Relaxed structures from a DFT study of these cases:
- rutile TiO2 with 1 Be for Ti and 1 W for Ti in 8 formula units; lowest arrangement found, stress-free
- anatase TiO2 with 1 Be for Ti and 1 W for Ti in 8 formula units; lowest arrangement found, stress-free
- α-PbO2-type TiO2 with 1 Be for Ti and 1 W for Ti in 8 formula units; lowest arrangement found, stress-free

They can include metastable forms, forms that only their symmetry keeps from distorting, and reference structures, such as a clean host or a free molecule. Many lattices were held, and may come from another functional. Learned potentials proposed many of the starting structures, and made any amorphous part.

A crystal, started in the rutile structure (1 Be, 16 O, 6 Ti and 1 W atoms), loosely relaxed in PBEsol with the lattice free:
24
Lattice="4.5542 4.6591 -0.0023 4.6052 -4.7103 0.0025 -4.5798 0.0287 -5.8702" pbc="T T T"
O 3.183 -1.422 -5.853
Ti -4.441 -0.086 -5.865
O 1.318 1.4 -5.862
O -1.335 -1.556 -5.84
Ti 2.194 2.146 -4.48
Be 2.612 -0.948 -4.402
O 1.019 -0.809 -4.351
O 3.494 0.607 -4.395
O -0.972 0.747 -4.407
O 0.955 3.76 -4.4
O 3.198 -1.449 -2.972
W -0.158 -0.025 -3.019
Ti 4.711 -0.021 -2.918
O 1.316 1.408 -2.927
O 3.258 3.154 -2.942
O 1.287 -3.308 -2.787
Ti 2.318 -2.329 -1.653
O 3.674 -3.865 -1.547
O 5.494 -0.993 -1.459
O 0.924 -0.946 -1.51
O 3.622 0.792 -1.41
Ti 2.276 2.206 -1.254
O 5.821 -3.342 -0.108
Ti 4.529 -0.174 -0.078

A crystal, started in the rutile structure (1 Be, 16 O, 6 Ti and 1 W atoms), relaxed in PBEsol with the lattice free:
24
Lattice="4.7145 4.6275 0.0313 4.6642 -4.5787 0.004 -4.7119 -0.0417 -5.8621" pbc="T T T"
O -1.5 -1.382 -5.813
O 3.275 -1.272 -5.723
Ti 2.331 -2.4 -4.634
O 0.943 -0.938 -4.413
O -0.853 0.907 -4.434
O 3.769 0.987 -4.358
O 0.956 3.656 -4.393
W 2.472 2.4 -4.295
Ti 0.152 -0.045 -3.05
O 3.305 3.357 -3.055
O 1.509 -3.277 -2.953
O 3.225 -1.337 -2.934
O 1.41 1.43 -2.943
Ti 4.605 -0.015 -2.839
Ti 2.345 -2.341 -1.637
O 4.015 -3.473 -1.467
O 0.886 -0.967 -1.51
O 5.454 -1.01 -1.453
O 3.952 0.967 -1.478
Be 0.872 1.989 -1.455
Ti 4.79 0.179 -0.078
O 1.409 1.382 -0.051
O 6.236 1.405 0.015
Ti 4.687 4.479 -0.017

A crystal, started in the rutile structure (1 Be, 16 O, 6 Ti and 1 W atoms), relaxed in r2SCAN+rVV10 with the lattice free:
24
Lattice="4.7037 4.6197 0.0286 4.6492 -4.5665 0.0035 -4.6969 -0.0424 -5.8729" pbc="T T T"
O -1.493 -1.377 -5.816
O 3.257 -1.264 -5.758
Ti 2.326 -2.383 -4.647
O 0.935 -0.937 -4.423
O -0.843 0.917 -4.444
O 3.761 0.99 -4.369
O 0.949 3.636 -4.404
W 2.472 2.409 -4.3
Ti 0.157 -0.035 -3.05
O 3.291 3.355 -3.053
O 1.502 -3.276 -2.963
O 3.21 -1.334 -2.946
O 1.419 1.424 -2.943
Ti 4.584 -0.01 -2.843
Ti 2.33 -2.345 -1.64
O 4.002 -3.468 -1.476
O 0.883 -0.968 -1.514
O 5.447 -1.004 -1.459
O 3.929 0.964 -1.479
Be 0.908 1.997 -1.454
Ti 4.776 0.18 -0.077
O 1.409 1.374 -0.055
O 6.223 1.4 0.009
Ti 4.67 4.473 -0.023

A crystal, started in the rutile structure (1 Be, 16 O, 6 Ti and 1 W atoms), relaxed in LDA with the lattice free:
24
Lattice="4.6631 4.5675 0.0209 4.6304 -4.5366 0.0021 -4.6617 -0.0272 -5.8102" pbc="T T T"
O -1.472 -1.348 -5.774
O 3.241 -1.25 -5.696
Ti 2.327 -2.357 -4.589
O 0.934 -0.932 -4.381
O -0.842 0.91 -4.39
O 0.942 3.612 -4.365
O 3.75 0.972 -4.337
W 2.429 2.345 -4.271
Ti 0.129 -0.063 -3.018
O 3.263 3.319 -3.035
O 1.502 -3.248 -2.927
O 3.202 -1.321 -2.926
O 1.407 1.407 -2.915
Ti 4.601 0.01 -2.826
Ti 2.35 -2.299 -1.619
O 3.991 -3.437 -1.464
O 0.884 -0.965 -1.496
O 5.409 -1.009 -1.45
O 3.915 0.963 -1.471
Be 0.876 1.964 -1.445
Ti 4.717 0.147 -0.079
O 1.395 1.356 -0.053
O 6.178 1.372 0.014
Ti 4.644 4.429 -0.028

A crystal, started in the columbite structure (1 Be, 16 O, 6 Ti and 1 W atoms), loosely relaxed in PBEsol with the lattice free:
24
Lattice="0.0448 -0.0144 4.8746 4.5743 5.5862 0.0255 -4.5283 5.548 -0.0575" pbc="T T T"
O -1.039 4.82 0.397
O -1.188 7.487 0.385
O -1.175 2.06 0.469
O 3.499 4.944 0.452
Be 1.9 4.708 0.581
Ti -2.209 3.729 1.207
W 0.045 0.901 1.251
Ti -0.053 6.46 1.301
O -3.497 4.834 2.027
O 1.058 4.858 1.979
O 1.287 7.614 2.103
O 1.154 1.936 2.181
O -1.206 3.339 2.843
O -0.978 6.15 2.889
O 3.532 6.14 2.888
O -1.032 8.871 2.961
Ti 0.078 4.539 3.497
Ti 2.241 7.371 3.635
Ti -2.103 7.606 3.726
Ti 0.03 10.067 3.714
O 1.325 3.517 4.478
O -3.44 6.152 4.535
O 1.327 8.902 4.539
O 1.244 6.051 4.594

A crystal, started in the columbite structure (1 Be, 16 O, 6 Ti and 1 W atoms), loosely relaxed in PBEsol with the lattice free:
24
Lattice="0.0151 -0.0006 4.8697 4.6227 5.5722 0.0133 -4.5277 5.4936 -0.0147" pbc="T T T"
O -1.263 2.052 0.41
O -0.962 4.88 0.401
O 3.559 4.979 0.432
O -1.163 7.673 0.391
Ti -2.23 3.696 1.181
Be 3.779 6.343 1.222
Ti 0.168 6.522 1.187
Ti 2.387 3.807 1.269
O 1.327 7.634 2.046
O 1.384 2.239 2.136
O -3.396 4.74 2.082
O 1.103 4.92 2.051
O 3.595 6.238 2.787
O -1.093 8.98 2.849
O -1.154 3.413 2.856
O -0.979 6.219 2.87
W -2.281 7.336 3.642
Ti 0.172 10.152 3.59
Ti 0.021 4.562 3.67
Ti 2.453 7.372 3.688
O -3.378 6.152 4.368
O 1.33 3.439 4.504
O 1.123 6.216 4.475
O 1.355 8.999 4.484

A crystal, started in the columbite structure (1 Be, 16 O, 6 Ti and 1 W atoms), loosely relaxed in PBEsol with the lattice free:
24
Lattice="-0.0375 0.0268 4.871 4.6033 5.5928 -0.0049 -4.5117 5.5169 0.0647" pbc="T T T"
O -1.06 4.743 0.314
O -1.248 2.056 0.403
O 3.573 4.877 0.351
O -1.161 7.636 0.543
Ti 0.149 0.932 1.246
Ti -2.187 3.779 1.239
Ti 2.22 3.766 1.165
Be -0.356 7.48 1.947
O 1.245 2.081 2.05
O 1.11 4.755 2.099
O -3.495 4.874 2.111
O 1.248 7.717 2.149
O -1.218 3.393 2.836
O 3.527 6.241 2.841
O -1.043 8.841 2.814
O -0.95 6.306 2.92
Ti -0.043 4.708 3.585
W 2.274 7.361 3.673
Ti 0.024 10.118 3.752
Ti -2.18 7.357 3.917
O 1.258 3.432 4.437
O 1.209 6.145 4.358
O 1.276 8.935 4.502
O -3.489 6.138 4.551

A crystal, started in the columbite structure (1 Be, 16 O, 6 Ti and 1 W atoms), loosely relaxed in PBEsol with the lattice free:
24
Lattice="0.0488 0.0327 4.8811 4.573 5.5844 0.0819 -4.5409 5.5577 -0.0085" pbc="T T T"
O -1.224 2.175 0.401
O -1.051 4.954 0.49
O 3.564 4.98 0.502
O -1.069 7.823 0.666
Ti 0.052 1.056 1.115
Ti 2.186 3.52 1.244
Ti -2.103 3.728 1.298
Ti -0.021 6.577 1.326
O 1.291 2.031 2.098
O 1.13 4.901 2.175
O -3.355 5.055 2.195
O 1.311 7.746 2.156
O -1.183 3.46 2.874
O -1.02 6.197 2.9
O 3.588 6.262 2.92
O -1.087 9.182 2.917
Be -2.574 6.447 3.061
Ti 0.104 4.729 3.676
Ti 2.317 7.382 3.691
W 0.024 10.186 3.821
O -3.458 6.229 4.441
O 1.116 6.304 4.564
O 1.286 9.077 4.577
O 1.215 3.606 4.674

A crystal, started in the columbite structure (1 Be, 16 O, 6 Ti and 1 W atoms), relaxed in PBEsol with the lattice free:
24
Lattice="0.0461 0.0225 4.8828 4.543 5.5666 0.0679 -4.5157 5.5439 -0.0175" pbc="T T T"
O -1.198 1.897 0.227
O 3.506 4.833 0.433
O -1.196 7.615 0.366
O -1.002 4.88 0.464
Ti 0.06 6.496 1.211
Ti 0.116 0.846 1.258
Ti 2.26 3.719 1.287
Be -1.848 4.728 1.868
O -3.433 4.927 2.034
O 1.252 2.094 2.052
O 1.068 4.836 2.08
O 1.263 7.459 2.128
O -1.127 6.046 2.748
O -1.226 3.505 2.832
O -1.175 8.937 2.831
O 3.506 6.236 2.858
Ti -2.227 7.369 3.702
W 2.326 7.648 3.717
Ti -0.029 10.187 3.656
Ti 0.072 4.639 3.844
O -3.415 6.167 4.446
O 1.17 8.91 4.363
O 1.266 3.386 4.509
O 1.103 6.201 4.453

A crystal, started in the columbite structure (1 Be, 16 O, 6 Ti and 1 W atoms), loosely relaxed in r2SCAN+rVV10 with the lattice free:
24
Lattice="0.0462 0.0187 4.882 4.5389 5.5579 0.0637 -4.5111 5.5348 -0.0219" pbc="T T T"
O -1.191 1.917 0.226
O 3.499 4.834 0.428
O -1.193 7.606 0.36
O -1.007 4.874 0.456
Ti 0.065 6.49 1.213
Ti 0.11 0.848 1.254
Ti 2.261 3.713 1.282
Be -1.858 4.696 1.844
O -3.428 4.914 2.027
O 1.245 2.092 2.054
O 1.071 4.834 2.076
O 1.261 7.466 2.122
O -1.122 6.033 2.744
O -1.226 3.49 2.822
O -1.168 8.916 2.823
O 3.499 6.22 2.854
Ti -0.02 10.161 3.648
Ti -2.221 7.347 3.692
W 2.321 7.628 3.718
Ti 0.065 4.617 3.833
O -3.409 6.149 4.443
O 1.177 8.89 4.373
O 1.263 3.377 4.508
O 1.109 6.189 4.452

A crystal, started in the columbite structure (1 Be, 16 O, 6 Ti and 1 W atoms), loosely relaxed in LDA with the lattice free:
24
Lattice="0.0473 0.0184 4.8424 4.5029 5.51 0.0643 -4.483 5.4934 -0.0232" pbc="T T T"
O -1.18 1.892 0.239
O 3.474 4.796 0.434
O -1.192 7.551 0.361
O -1.004 4.834 0.454
Ti 0.109 0.836 1.237
Ti 0.049 6.429 1.197
Ti 2.244 3.678 1.272
Be -1.839 4.671 1.839
O 1.242 2.073 2.035
O -3.406 4.872 2.012
O 1.051 4.794 2.059
O 1.25 7.392 2.099
O -1.122 5.986 2.721
O -1.219 3.47 2.798
O 3.474 6.171 2.838
O -1.169 8.846 2.803
Ti -0.014 10.087 3.621
Ti -2.206 7.306 3.656
W 2.301 7.553 3.686
Ti 0.06 4.578 3.794
O 1.157 8.824 4.334
O -3.391 6.102 4.401
O 1.093 6.137 4.408
O 1.255 3.349 4.47
